Relaxed structures from a DFT study of Y on N's site in free-standing monolayer h-BN

They can include metastable forms and reference structures, such as a clean host or a free molecule. Learned potentials proposed many of the starting structures, and made any amorphous part.

A slab (B81N80Y, charge -2), relaxed in HSE06:
162
Lattice="22.4557 0 0 -11.2278 19.4472 0 0 0 16" pbc="T T F"
Y -0.674 2.133 6.801
B 11.224 19.403 7.989
N -9.999 18.707 8.395
N 11.232 16.532 8.532
B 12.465 17.283 8.547
N 10.011 18.695 8.46
N -0.002 5.826 8.635
B 9.999 17.274 8.586
B 20.058 -0.001 8.749
N 1.18 3.604 8.715
B 0 4.394 8.682
N 2.472 5.762 8.691
B -1.245 6.517 8.703
B 1.245 6.514 8.656
N -1.249 7.958 8.724
N 1.249 7.956 8.687
B 0.001 8.67 8.722
B 2.495 8.661 8.742
N 9.984 14.385 8.734
N 12.477 14.385 8.724
B 11.231 15.109 8.658
N -8.746 16.557 8.715
N 8.751 16.553 8.747
B 2.401 0.009 8.755
N -1.191 3.623 8.816
B -2.444 4.323 8.846
B 2.437 4.305 8.757
N -2.475 5.773 8.779
B -3.721 6.482 8.846
B 3.717 6.474 8.768
N -3.734 7.93 8.835
N 3.733 7.924 8.768
B 4.98 8.638 8.821
B -2.494 8.663 8.792
N -2.496 10.105 8.827
N 0.001 10.111 8.778
N 2.497 10.103 8.789
N 4.987 10.083 8.836
B -1.248 10.825 8.825
B 1.25 10.825 8.808
B 3.745 10.815 8.831
N 8.733 12.23 8.838
N 11.229 12.225 8.812
N 13.724 12.231 8.846
B 7.49 12.96 8.848
B 9.982 12.951 8.795
B 12.476 12.951 8.794
N -7.491 14.402 8.834
N 7.494 14.399 8.84
B 8.744 15.119 8.772
B 13.715 15.123 8.756
B -7.518 17.298 8.813
B 7.524 17.295 8.832
N 20.172 1.439 8.924
N 3.671 3.585 8.924
B 4.928 4.297 8.928
N 4.959 5.746 8.86
N 7.463 5.746 8.949
N 17.494 5.753 8.93
B 6.21 6.463 8.89
B 16.242 6.468 8.946
N 6.225 7.909 8.863
N 8.724 7.905 8.92
N 11.227 7.905 8.943
N 13.73 7.907 8.948
N 16.23 7.914 8.919
B -4.982 8.642 8.879
B 7.475 8.627 8.885
B 9.976 8.625 8.916
B 12.479 8.626 8.929
B 14.98 8.63 8.924
N -4.987 10.087 8.882
N 7.481 10.071 8.87
N 9.978 10.065 8.882
N 12.477 10.066 8.893
N 14.975 10.073 8.903
B -6.236 10.802 8.891
B -3.744 10.817 8.868
B 6.236 10.799 8.858
B 8.731 10.79 8.864
B 11.228 10.787 8.863
B 13.725 10.791 8.882
N -6.239 12.244 8.887
N 6.24 12.242 8.866
N -3.745 12.258 8.895
N -1.248 12.266 8.878
N 1.251 12.265 8.867
N 3.747 12.257 8.871
B -4.995 12.975 8.899
B -2.498 12.982 8.906
B 0.002 12.984 8.897
B 2.501 12.981 8.891
B 4.998 12.973 8.882
B 14.968 12.963 8.855
N -4.999 14.415 8.913
N -2.5 14.422 8.946
N 0.002 14.424 8.948
N 2.504 14.422 8.938
N 5.002 14.414 8.908
B -6.252 15.135 8.877
B -3.753 15.14 8.946
B 3.757 15.14 8.941
B 6.255 15.134 8.882
N -6.26 16.574 8.886
N 6.265 16.574 8.898
N -7.546 18.734 8.863
N 7.551 18.735 8.869
B 4.921 0.002 8.972
B 7.446 0.002 9.03
B 9.969 0.003 9.046
B 12.491 0.004 9.044
B 15.013 0.004 9.023
B 17.538 0.004 8.96
N 2.296 1.426 9.012
N 4.889 1.439 9.011
N 7.435 1.441 9.039
N 15.023 1.443 9.034
N 17.571 1.443 8.989
B 3.58 2.133 8.994
B 6.156 2.148 9.018
B 18.87 2.144 8.971
B 8.698 2.152 9.039
B 11.228 2.154 9.046
B 13.759 2.153 9.04
B 16.299 2.152 9.015
N 6.188 3.59 8.995
N 8.708 3.592 9.021
N 11.227 3.593 9.033
N 13.746 3.593 9.031
N 16.264 3.593 9.015
N 18.778 3.594 8.975
B 7.447 4.303 8.989
B 9.967 4.306 9.014
B 12.487 4.307 9.021
B 15.006 4.306 9.012
B 17.521 4.305 8.976
N 9.972 5.747 8.985
N 12.482 5.748 8.997
N 14.991 5.749 8.986
B 8.717 6.463 8.951
B 11.227 6.464 8.976
B 13.737 6.465 8.978
B -1.25 15.142 8.968
B 1.255 15.142 8.964
N -3.759 16.579 8.978
N -1.252 16.581 9.006
N 1.257 16.582 9.004
N 3.764 16.58 8.976
B -5.018 17.297 8.957
B -2.509 17.298 9.009
B 0.002 17.298 9.02
B 2.514 17.298 9.006
B 5.023 17.298 8.957
N -5.033 18.735 9.001
N -2.516 18.737 9.037
N 0.002 18.737 9.044
N 2.52 18.738 9.032
N 5.038 18.737 8.994
N 9.965 1.442 9.051
N 12.492 1.442 9.051
B 0.908 2.161 9.078
B -0.87 2.18 9.199

A slab (B81N80Y), relaxed in r2SCAN+rVV10:
162
Lattice="22.4948 0 0 -11.2474 19.4811 0 0 0 16" pbc="T T F"
B -0.007 1.662 6.808
B 1.391 2.142 7.391
B 21.098 2.138 7.414
N -1.273 3.6 7.684
N 1.272 3.602 7.669
B -0.001 4.307 7.704
B 2.511 4.325 7.844
N 0 5.753 7.848
N 2.559 1.432 7.885
N 19.937 1.431 7.928
N 3.77 3.609 7.919
B 19.984 4.324 7.865
N -2.503 5.765 7.941
N 2.504 5.766 7.925
B -1.248 6.48 7.915
B 1.249 6.48 7.908
N 5.034 1.444 8.05
B 3.794 2.167 7.963
B 18.703 2.167 8.004
N 6.263 3.613 8.049
N 18.726 3.608 7.951
B 5.013 4.333 7.993
B 17.483 4.332 8.023
N 5.007 5.775 8.009
N 17.489 5.774 8.032
B 3.753 6.49 7.985
B 6.254 6.498 8.049
B 18.743 6.49 8.002
N -3.75 7.932 8.027
N -1.249 7.924 7.973
N 1.249 7.924 7.968
N 3.751 7.932 8.015
B -2.498 8.648 8.011
B 0 8.646 7.982
B 2.498 8.648 8.003
B 5 8.657 8.046
N -2.498 10.092 8.033
N 0 10.09 8.014
N 2.499 10.092 8.029
B -1.248 10.812 8.029
B 1.249 10.812 8.028
N -1.248 12.255 8.044
N 1.249 12.255 8.044
B 0 12.977 8.047
N -7.438 18.75 8.036
N -4.966 18.755 8.05
B -6.206 19.478 8.034
B 7.521 0 8.065
B 10.005 0 8.084
B 12.49 0 8.095
B 14.975 0 8.094
N 7.518 1.444 8.075
N 10.004 1.445 8.094
N 12.491 1.445 8.105
N 14.978 1.444 8.105
N 17.462 1.444 8.093
B 6.274 2.169 8.059
B 8.76 2.17 8.088
B 11.248 2.17 8.104
B 13.735 2.169 8.108
B 16.222 2.169 8.094
N 8.756 3.613 8.093
N 11.248 3.614 8.111
N 13.74 3.613 8.112
N 16.233 3.612 8.081
B 7.508 4.336 8.073
B 10.001 4.337 8.104
B 12.494 4.337 8.113
B 14.987 4.336 8.096
N 7.504 5.779 8.073
N 10 5.781 8.106
N 12.495 5.781 8.114
N 14.991 5.779 8.092
B 8.752 6.503 8.093
B 11.248 6.504 8.112
B 13.744 6.502 8.105
B 16.242 6.498 8.068
N 6.252 7.941 8.062
N 8.751 7.945 8.098
N 11.248 7.947 8.115
N 13.745 7.945 8.107
N 16.244 7.94 8.075
B -4.999 8.657 8.057
B 7.501 8.665 8.085
B 9.999 8.669 8.111
B 12.497 8.669 8.115
B 14.995 8.665 8.094
N -4.998 10.099 8.067
N 4.999 10.099 8.061
N 7.5 10.108 8.095
N 9.999 10.113 8.121
N 12.497 10.113 8.122
N 14.995 10.108 8.1
B -6.248 10.824 8.086
B -3.747 10.816 8.054
B 3.747 10.816 8.05
B 6.248 10.824 8.083
B 8.749 10.834 8.114
B 11.248 10.837 8.13
B 13.746 10.834 8.116
N -6.246 12.266 8.09
N -3.746 12.258 8.061
N 3.746 12.258 8.063
N 6.247 12.266 8.092
N 8.749 12.277 8.127
N 11.248 12.281 8.148
N 13.746 12.277 8.124
B -7.496 12.992 8.107
B -4.994 12.982 8.075
B -2.496 12.978 8.054
B 2.497 12.978 8.057
B 4.995 12.982 8.08
B 7.496 12.992 8.113
B 12.497 13.006 8.147
N -7.492 14.433 8.108
N -4.99 14.424 8.074
N -2.494 14.421 8.058
N 0 14.421 8.056
N 2.495 14.421 8.066
N 4.991 14.423 8.087
N 7.493 14.433 8.121
B -6.238 15.147 8.086
B -3.741 15.144 8.063
B -1.247 15.144 8.059
B 1.247 15.144 8.063
B 3.742 15.144 8.077
B 6.238 15.147 8.104
B -8.741 15.162 8.139
N -8.732 16.602 8.143
N -6.228 16.587 8.076
N -3.735 16.587 8.061
N -1.245 16.587 8.066
N 1.245 16.587 8.073
N 3.736 16.587 8.081
N 6.228 16.587 8.105
B -7.474 17.31 8.087
B -4.98 17.31 8.058
B -2.49 17.311 8.065
B 0 17.312 8.074
B 2.49 17.311 8.081
B 4.981 17.31 8.088
B 7.474 17.31 8.122
N 7.438 18.75 8.08
N -2.485 18.756 8.073
N 0 18.756 8.086
N 2.485 18.756 8.092
N 4.967 18.755 8.085
B -8.682 19.462 8.057
B 6.207 19.479 8.076
B 8.683 19.461 8.103
B 9.999 13.006 8.15
N 9.999 14.45 8.178
N 12.497 14.45 8.171
B 8.742 15.162 8.154
B 11.248 15.187 8.209
N 8.732 16.601 8.169
N 11.248 16.634 8.282
B -9.975 17.353 8.251
B 9.976 17.352 8.274
N -9.895 18.781 8.331
N 9.895 18.778 8.373
Y 0.012 0.697 9.192

A slab (B81N80Y), relaxed in HSE06:
162
Lattice="22.4557 0 0 -11.2278 19.4472 0 0 0 16" pbc="T T F"
B -0.006 1.66 6.811
B 1.392 2.14 7.389
B 21.059 2.138 7.405
N -1.272 3.595 7.674
N 1.271 3.596 7.662
B -0.001 4.299 7.694
B 2.506 4.318 7.837
N 0 5.743 7.839
N 2.556 1.429 7.879
N 19.899 1.428 7.908
N 3.763 3.603 7.915
N 18.693 3.602 7.944
B 19.949 4.318 7.857
N -2.5 5.756 7.937
N 2.5 5.756 7.922
B -1.247 6.468 7.911
B 1.246 6.468 7.904
N 5.026 1.441 8.043
B 3.788 2.163 7.956
B 18.668 2.163 7.99
B 5.005 4.325 7.994
B 17.452 4.325 8.023
N 4.998 5.765 8.016
N 17.458 5.764 8.039
B 3.746 6.479 7.989
B 18.71 6.479 8.007
N -3.744 7.918 8.037
N -1.247 7.91 7.974
N 1.247 7.91 7.969
N 3.744 7.918 8.026
B -2.494 8.633 8.018
B 0 8.631 7.985
B 2.494 8.633 8.012
N -2.494 10.074 8.045
N 0 10.072 8.022
N 2.494 10.074 8.043
B -1.246 10.793 8.039
B 1.247 10.793 8.039
N -7.423 18.716 8.038
N -4.957 18.721 8.049
B -6.194 19.444 8.031
B 7.508 -0.001 8.064
B 9.988 0 8.085
B 12.468 0 8.097
B 14.948 -0.001 8.096
N 7.505 1.442 8.073
N 9.987 1.442 8.096
N 12.469 1.442 8.109
N 14.951 1.441 8.107
N 17.43 1.441 8.084
B 6.264 2.166 8.056
B 8.745 2.166 8.09
B 11.228 2.166 8.109
B 13.711 2.166 8.113
B 16.192 2.166 8.093
N 6.252 3.606 8.05
N 8.741 3.607 8.101
N 11.228 3.607 8.123
N 13.715 3.607 8.122
N 16.204 3.606 8.083
B 7.495 4.329 8.081
B 9.984 4.33 8.118
B 12.472 4.33 8.128
B 14.961 4.329 8.107
N 7.491 5.769 8.09
N 9.983 5.77 8.13
N 12.473 5.77 8.138
N 14.965 5.769 8.111
B 6.243 6.487 8.065
B 8.736 6.491 8.118
B 11.228 6.492 8.141
B 13.72 6.491 8.131
B 16.213 6.487 8.085
N 6.241 7.927 8.086
N 8.735 7.932 8.132
N 13.721 7.932 8.141
N 16.215 7.927 8.099
B -4.991 8.642 8.076
B 4.991 8.642 8.066
B 7.487 8.65 8.118
B 14.969 8.65 8.127
N -4.99 10.081 8.09
N 4.99 10.081 8.087
N 7.487 10.09 8.133
N 14.969 10.09 8.136
B -6.237 10.805 8.116
B -3.74 10.797 8.071
B 3.741 10.797 8.072
B 6.237 10.805 8.116
N -6.236 12.245 8.119
N -3.739 12.237 8.078
N -1.246 12.234 8.054
N 1.246 12.234 8.057
N 3.739 12.236 8.085
N 6.236 12.244 8.127
B -7.483 12.969 8.14
B -4.986 12.959 8.096
B -2.492 12.955 8.066
B 0 12.954 8.057
B 2.492 12.955 8.073
B 4.986 12.959 8.107
N -7.479 14.408 8.135
N -4.981 14.398 8.091
N -2.49 14.396 8.068
N 0 14.395 8.065
N 2.49 14.396 8.08
N 4.982 14.398 8.111
B -6.227 15.12 8.105
B -3.735 15.117 8.074
B -1.244 15.117 8.065
B 1.245 15.117 8.073
B 3.735 15.117 8.094
B 6.227 15.12 8.128
N -6.216 16.558 8.088
N -3.729 16.558 8.066
N -1.243 16.558 8.069
N 1.243 16.558 8.079
N 3.729 16.558 8.092
N 6.217 16.558 8.119
B -7.46 17.28 8.099
B -4.971 17.28 8.064
B -2.485 17.281 8.067
B 0 17.281 8.077
B 2.485 17.281 8.087
B 4.972 17.28 8.097
B 7.46 17.28 8.13
N -2.48 18.722 8.072
N 0 18.723 8.087
N 2.48 18.722 8.096
N 4.957 18.721 8.087
N 7.424 18.717 8.075
B -8.665 19.428 8.059
B 6.194 19.444 8.071
B 8.665 19.428 8.091
N 11.228 7.933 8.153
B 9.981 8.654 8.151
B 12.475 8.654 8.155
N 9.981 10.095 8.166
N 12.475 10.095 8.167
B 8.734 10.815 8.157
B 11.228 10.818 8.177
B 13.722 10.815 8.157
N 8.734 12.256 8.17
N 11.228 12.26 8.194
N 13.722 12.256 8.165
B 7.483 12.969 8.15
B 9.981 12.984 8.193
B 12.475 12.984 8.189
N 7.479 14.408 8.153
N 9.981 14.426 8.215
N 12.475 14.426 8.207
B -8.726 15.135 8.167
B 8.726 15.135 8.183
B 11.228 15.161 8.241
N -8.716 16.572 8.163
N 8.717 16.572 8.186
N 11.229 16.607 8.304
B -9.956 17.322 8.269
B 9.957 17.322 8.285
N -9.874 18.749 8.345
N 9.876 18.748 8.37
Y 0.007 0.687 9.189

A slab (B81N80Y, charge +2), relaxed in HSE06:
162
Lattice="22.4557 0 0 -11.2278 19.4472 0 0 0 16" pbc="T T F"
Y 21.439 1.127 6.752
B -11.103 19.257 8.186
N 9.996 18.702 8.363
B 9.988 17.224 8.641
N 20.074 1.461 8.748
N -9.958 18.665 8.705
B 8.769 19.418 8.714
N 2.383 1.439 8.812
B 1.179 2.215 8.787
N 1.216 3.624 8.849
N 11.229 16.539 8.784
N 8.743 16.554 8.768
B 7.498 17.273 8.825
N 7.531 18.738 8.824
B -8.742 19.426 8.824
B 17.488 0.009 8.912
N 4.938 1.448 8.946
N 17.518 1.453 8.924
B 3.694 2.167 8.891
B 18.742 2.186 8.917
B -1.137 2.26 8.94
N 3.711 3.602 8.899
B 2.496 4.348 8.909
N 9.981 14.39 8.943
B 8.737 15.1 8.892
B 11.23 15.091 8.937
N 6.257 16.576 8.906
B 12.489 17.227 8.874
B 4.976 0.006 8.998
B 12.481 0.01 9.044
B 14.985 0.011 8.997
N 7.46 1.449 9.017
N 9.973 1.449 9.046
N 12.484 1.449 9.043
N 14.997 1.451 9.009
B 6.212 2.166 8.98
B 8.721 2.166 9.032
B 13.73 2.168 9.043
B 16.235 2.172 9.001
N 6.217 3.603 8.974
N 8.722 3.604 9.03
N 18.736 3.608 9.036
B 4.981 4.327 8.954
B 7.477 4.323 9.012
B 0.011 4.395 9.011
N 2.487 5.775 8.981
N 4.979 5.763 8.985
N 7.476 5.761 9.027
B 3.746 6.498 9.006
B 6.235 6.485 9.021
N 3.741 7.931 9.048
N 6.234 7.922 9.045
N 6.24 12.247 9.037
N 8.733 12.238 9.038
B 9.981 12.944 9.03
B 4.995 12.97 9.041
B 7.488 12.956 9.011
N 5 14.416 9.007
N 7.491 14.403 8.951
B 3.75 15.136 9.03
B 6.245 15.123 8.952
N -8.734 16.547 9.041
N 3.76 16.582 9.008
B -7.49 17.28 9.05
B 2.504 17.299 9.037
B 5.003 17.294 8.958
N -7.508 18.733 8.971
N 2.513 18.741 9.023
N 5.023 18.743 8.954
B 7.475 0.009 9.051
B 9.978 0.01 9.062
B 11.226 2.166 9.051
N -1.234 3.639 9.058
N 11.227 3.604 9.062
N 13.731 3.605 9.07
N 16.235 3.606 9.055
B 9.975 4.323 9.057
B 12.474 4.324 9.084
B 14.971 4.328 9.092
B 17.464 4.336 9.091
B -2.508 4.365 9.11
N 0.001 5.796 9.084
N 9.976 5.76 9.074
N 12.476 5.761 9.114
N 14.975 5.763 9.141
B 1.258 6.52 9.057
B 8.729 6.481 9.062
B 11.225 6.48 9.108
B 13.72 6.483 9.148
N 1.25 7.943 9.104
N 8.729 7.919 9.077
N 11.226 7.918 9.127
B 7.485 8.641 9.065
B 9.978 8.637 9.106
B 2.502 8.665 9.087
B 4.993 8.651 9.055
N 2.498 10.099 9.107
N 4.991 10.089 9.066
N 7.484 10.081 9.066
N 9.978 10.077 9.103
B 1.252 10.823 9.142
B 3.748 10.817 9.084
B 6.24 10.804 9.059
B 8.732 10.794 9.073
B 11.226 10.792 9.126
N 11.227 12.235 9.094
N 1.252 12.261 9.136
N 3.748 12.257 9.075
B 12.475 12.948 9.119
B 2.5 12.979 9.097
N 0.004 14.422 9.139
N 2.504 14.421 9.076
N 12.473 14.393 9.061
B -1.246 15.141 9.15
B 1.253 15.14 9.098
B 13.726 15.102 9.099
N -6.248 16.574 9.12
N -3.75 16.58 9.138
N -1.247 16.582 9.118
N 1.257 16.582 9.074
B -4.996 17.295 9.109
B -2.498 17.299 9.113
B 0.003 17.3 9.087
N -5.01 18.739 9.057
N -2.504 18.74 9.076
N 0.004 18.74 9.063
N -2.493 5.78 9.17
N 17.472 5.766 9.161
B -3.751 6.506 9.193
B -1.252 6.521 9.163
B 16.213 6.49 9.177
N -3.743 7.934 9.227
N -1.248 7.942 9.194
N 13.723 7.92 9.178
N 16.219 7.925 9.215
B 12.472 8.638 9.161
B 14.966 8.644 9.21
B -4.996 8.655 9.235
B -2.5 8.666 9.226
B 0.003 8.669 9.163
N -4.991 10.091 9.248
N -2.495 10.098 9.234
N 0.002 10.101 9.176
N 12.474 10.078 9.167
N 14.97 10.083 9.224
B -6.241 10.807 9.24
B -3.745 10.818 9.244
B -1.247 10.824 9.208
B 13.72 10.797 9.196
N -6.239 12.247 9.232
N 13.721 12.239 9.182
N -3.743 12.256 9.235
N -1.246 12.26 9.198
B -4.992 12.972 9.228
B -2.495 12.98 9.21
B 0.003 12.982 9.161
B 14.97 12.957 9.2
N -7.487 14.401 9.17
N -4.994 14.415 9.201
N -2.496 14.42 9.184
B -6.24 15.127 9.17
B -3.745 15.137 9.178

A slab (B81N80Y, charge +1, net moment 1 μB), relaxed in HSE06:
162
Lattice="22.4557 0 0 -11.2278 19.4472 0 0 0 16" pbc="T T F"
B -0.961 2.2 6.852
B 7.455 0.004 7.046
B 9.972 0.005 7.036
B 12.487 0.005 7.041
N 7.443 1.444 7.032
N 9.969 1.444 7.027
N 12.491 1.445 7.035
B 1.035 2.182 7.021
B 6.18 2.154 7.044
B 8.708 2.157 7.031
B 11.228 2.158 7.033
B 13.748 2.158 7.046
N 8.715 3.596 7.044
N 11.229 3.597 7.046
N -2.514 18.738 7.048
N 0.003 18.738 7.044
B 4.937 0.001 7.095
B 15.004 0.004 7.062
B 17.522 -0.001 7.117
N 2.317 1.433 7.07
N 4.903 1.443 7.056
N 15.018 1.445 7.054
N 17.56 1.445 7.099
B 3.63 2.147 7.067
B 16.274 2.159 7.073
B 18.818 2.159 7.113
N 3.689 3.59 7.115
N 6.201 3.594 7.059
N 13.742 3.597 7.059
N 16.255 3.596 7.085
N 18.764 3.596 7.131
B 4.958 4.311 7.104
B 7.463 4.312 7.063
B 9.973 4.312 7.055
B 12.482 4.313 7.063
B 14.989 4.315 7.082
B 17.493 4.32 7.117
N 7.471 5.751 7.096
N 9.976 5.751 7.084
N 12.481 5.752 7.092
N 14.986 5.753 7.112
B 6.226 6.474 7.133
B 8.725 6.47 7.104
B 11.227 6.47 7.104
B 13.729 6.473 7.116
B 16.228 6.479 7.145
N 8.729 7.91 7.138
N 11.229 7.909 7.141
N -2.499 14.421 7.145
N 0.003 14.423 7.132
N 2.505 14.421 7.138
B -3.751 15.139 7.147
B -1.249 15.141 7.119
B 1.254 15.141 7.117
B 3.756 15.137 7.139
N -3.758 16.58 7.113
N -1.251 16.582 7.085
N 1.258 16.582 7.085
N 3.765 16.58 7.112
B -5.012 17.296 7.127
B -2.506 17.298 7.078
B 0.002 17.298 7.068
B 2.511 17.297 7.081
B 5.017 17.293 7.128
N -5.03 18.737 7.077
N 2.52 18.739 7.056
N 5.038 18.739 7.092
N 20.159 1.443 7.183
N -1.204 3.62 7.225
B -2.472 4.343 7.194
B 2.475 4.327 7.22
N -2.48 5.773 7.24
N 4.97 5.752 7.15
N 17.486 5.757 7.155
B -3.736 6.494 7.203
B 3.737 6.487 7.208
N -3.737 7.929 7.217
N 3.739 7.926 7.215
N 6.231 7.914 7.159
N 13.729 7.912 7.151
N 16.226 7.917 7.173
B -4.989 8.649 7.197
B 4.99 8.644 7.186
B 7.483 8.633 7.158
B 9.979 8.629 7.156
B 12.477 8.63 7.163
B 14.973 8.637 7.173
B -2.497 8.666 7.235
B 2.502 8.663 7.235
N -4.988 10.087 7.204
N -2.495 10.101 7.221
N 0.002 10.105 7.232
N 2.499 10.099 7.216
N 4.991 10.084 7.189
N 7.484 10.074 7.182
N 9.98 10.069 7.195
N 12.478 10.07 7.203
N 14.974 10.076 7.2
B -6.238 10.805 7.206
B -3.745 10.818 7.206
B -1.247 10.825 7.213
B 1.253 10.824 7.21
B 3.749 10.815 7.193
B 6.241 10.801 7.187
B 8.734 10.79 7.204
B 11.229 10.787 7.222
B 13.724 10.793 7.217
N -6.239 12.245 7.215
N 6.242 12.242 7.196
N 8.735 12.231 7.24
N -3.745 12.257 7.192
N -1.247 12.263 7.185
N 1.252 12.262 7.18
N 3.749 12.255 7.178
B -4.995 12.974 7.197
B -2.497 12.981 7.173
B 0.003 12.983 7.165
B 2.502 12.98 7.165
B 4.999 12.97 7.181
B 7.491 12.955 7.227
B 14.968 12.96 7.242
N -4.998 14.416 7.184
N 5.003 14.414 7.172
N 7.494 14.399 7.247
B -6.248 15.132 7.215
B 6.252 15.126 7.204
N -6.259 16.576 7.199
N 6.264 16.573 7.195
N -7.542 18.738 7.204
N 7.548 18.735 7.214
N 1.2 3.609 7.255
B 0.008 4.399 7.253
N 0.002 5.81 7.299
N 2.482 5.766 7.262
B -1.247 6.522 7.269
B 1.257 6.519 7.283
N -1.247 7.949 7.265
N 1.251 7.948 7.271
B 0.004 8.671 7.258
N 11.23 12.227 7.274
N 13.724 12.233 7.252
B 9.983 12.945 7.287
B 12.477 12.947 7.292
N -7.49 14.403 7.259
B 8.741 15.106 7.319
B 13.719 15.114 7.324
B -7.51 17.291 7.261
B 7.515 17.281 7.26
B -8.804 19.443 7.306
B 8.812 19.419 7.328
N 9.984 14.386 7.351
N 12.476 14.387 7.354
B 11.231 15.097 7.414
N -8.745 16.558 7.358
N 8.748 16.552 7.36
N 11.231 16.536 7.535
B 9.992 17.247 7.513
B 12.472 17.263 7.511
N -9.991 18.708 7.655
N 9.999 18.695 7.659
B 11.245 19.365 8.029
Y -0.92 1.96 9.148

A slab (B81N80Y, charge +1, net moment 1 μB), relaxed in HSE06:
162
Lattice="22.4557 0 0 -11.2278 19.4472 0 0 0 16" pbc="T T F"
B 6.24 10.805 6.742
N 3.734 12.238 6.738
N 6.235 12.245 6.722
B 4.981 12.957 6.717
B 7.482 12.964 6.73
N 2.48 14.397 6.749
N 4.977 14.398 6.705
N 7.478 14.406 6.716
B 3.726 15.116 6.723
B 6.221 15.115 6.701
B 8.72 15.125 6.748
N 3.724 16.558 6.731
N 6.216 16.555 6.701
N 8.716 16.569 6.74
B 4.966 17.277 6.726
B 7.454 17.27 6.722
B 12.465 -0.001 6.82
N 12.475 1.44 6.84
N 14.967 1.436 6.839
N 9.995 5.77 6.849
B 6.257 6.494 6.849
B 8.75 6.493 6.835
N 3.752 7.926 6.823
N 6.249 7.931 6.798
N 8.746 7.932 6.809
B 2.497 8.636 6.83
B 4.999 8.648 6.788
B 7.497 8.651 6.785
B 9.993 8.652 6.822
N 2.491 10.075 6.795
N 4.992 10.085 6.754
N 7.492 10.091 6.761
N 9.989 10.095 6.812
B 1.241 10.793 6.816
B 3.739 10.798 6.759
B 8.739 10.811 6.776
B 11.234 10.814 6.847
N 1.237 12.235 6.797
N 8.736 12.255 6.764
B -0.011 12.957 6.828
B 2.483 12.956 6.758
B 9.98 12.976 6.804
N -0.015 14.399 6.821
N 9.978 14.424 6.806
B 1.232 15.119 6.783
N 1.231 16.561 6.788
B -0.014 17.284 6.827
B 2.477 17.281 6.766
B 9.949 17.293 6.816
N -0.011 18.726 6.836
N 2.48 18.722 6.79
N 4.966 18.718 6.765
N 7.442 18.707 6.765
N 9.926 18.733 6.837
B 3.723 19.443 6.795
B 6.203 19.437 6.797
B 8.665 19.417 6.84
B 9.976 0.003 6.871
N 9.983 1.444 6.873
N 17.461 1.426 6.875
B 8.744 2.17 6.9
B 11.232 2.165 6.856
B 13.722 2.16 6.851
B 16.213 2.153 6.877
N 8.747 3.609 6.885
N 11.238 3.605 6.86
N 13.732 3.6 6.877
N 16.231 3.591 6.923
B 7.508 4.336 6.903
B 9.995 4.33 6.862
B 12.486 4.325 6.87
B 14.981 4.317 6.908
N 5.01 5.773 6.907
N 7.502 5.772 6.859
N 12.488 5.766 6.877
N 14.984 5.757 6.926
B 3.763 6.494 6.889
B 11.242 6.49 6.857
B 13.736 6.484 6.903
N -1.241 7.892 6.942
N 1.251 7.906 6.886
N 11.24 7.931 6.852
N 13.734 7.925 6.91
B -2.488 8.622 6.948
B 0.001 8.626 6.895
B 12.486 8.65 6.881
B 14.981 8.643 6.936
N -2.497 10.067 6.928
N -0.004 10.068 6.864
N 12.482 10.094 6.884
N 14.974 10.087 6.941
B -3.743 10.796 6.941
B -1.252 10.792 6.887
B 13.727 10.813 6.918
N -3.753 12.242 6.934
N -1.258 12.235 6.872
N 11.229 12.261 6.853
N 13.719 12.261 6.932
B -4.999 12.97 6.95
B -2.505 12.961 6.9
B 12.472 12.982 6.904
N -2.511 14.405 6.896
N 12.464 14.436 6.932
B -3.756 15.13 6.928
B -1.261 15.123 6.858
B 11.217 15.148 6.883
N -3.761 16.575 6.935
N -1.263 16.566 6.86
N 11.21 16.608 6.924
B -2.506 17.29 6.9
N -2.504 18.732 6.907
B 7.485 0.01 6.954
N 7.493 1.45 6.95
N 19.954 1.396 6.98
B 18.708 2.138 6.951
B 6.262 2.179 7.01
N 6.26 3.615 6.978
N 18.739 3.567 7
B -2.446 4.242 7.041
B 5.023 4.342 7.01
B 17.483 4.302 6.967
N -2.462 5.696 7.019
N 0.015 5.725 7.021
N 17.485 5.739 6.981
N 2.518 5.77 6.956
B -3.717 6.443 6.992
B -1.233 6.449 6.988
B 1.258 6.47 6.954
B 16.233 6.472 6.955
N -3.728 7.891 6.975
N 16.229 7.913 6.958
B -4.978 8.627 6.965
N -4.988 10.074 6.958
B -6.236 10.805 6.953
N -6.247 12.254 6.958
B -7.494 12.983 6.956
N -7.508 14.437 6.977
N -5.009 14.418 6.955
B -6.254 15.144 6.976
B -8.755 15.164 6.979
N -8.775 16.63 7.035
N -6.265 16.594 6.996
B -7.506 17.32 7.033
B -5.003 17.3 6.977
B 12.429 17.354 7.037
N -5.001 18.742 7.004
B 4.994 0.022 7.077
B 22.264 0.147 7.077
N 5.008 1.46 7.115
B 21.255 1.99 7.075
N -1.172 3.466 7.113
B 2.539 4.353 7.124
N -7.51 18.769 7.094
B 2.494 0.067 7.199
N 3.78 3.623 7.164
B 0.033 4.29 7.162
N -10.059 18.864 7.187
B 3.797 2.197 7.26
N 1.303 3.645 7.325
N 2.538 1.476 7.51
B 1.386 2.334 7.837
Y 0.851 0.619 9.299
